Relaxed point defects in TaMoBeB (Amm2)

Each is one defect in a periodic cell, named by the atoms that it adds and removes. Nearby atoms may have rearranged, and its site needn't be the most stable one. Unless it was free, the lattice is the bulk crystal's, which may come from another functional.

One interstitial H atom (B4Be4HMo4Ta4), relaxed in r2SCAN with the lattice free:
17
Lattice="-3.2238 -1.6258 4.3792 -3.2238 -1.6259 -4.3792 6.4486 -3.2536 0" pbc="T T T"
B 0.003 -3.215 -2.528
Mo 1.614 -4.841 -1.829
Mo -1.608 -1.59 -1.829
Ta 0.003 -3.215 -0.055
Ta 3.227 -3.259 -0.03
Ta -3.221 -3.172 -0.03
Be -1.609 -4.847 0.755
Be 1.6 -4.847 0.757
Be -1.594 -1.584 0.757
Be 1.615 -1.584 0.755
B -0.001 -4.879 1.823
B 3.227 -4.842 1.845
B 0.007 -1.551 1.823
Mo -1.628 -3.215 2.533
Mo 1.634 -3.216 2.533
H 0.003 -3.215 3.455
Ta 3.227 -4.842 4.318
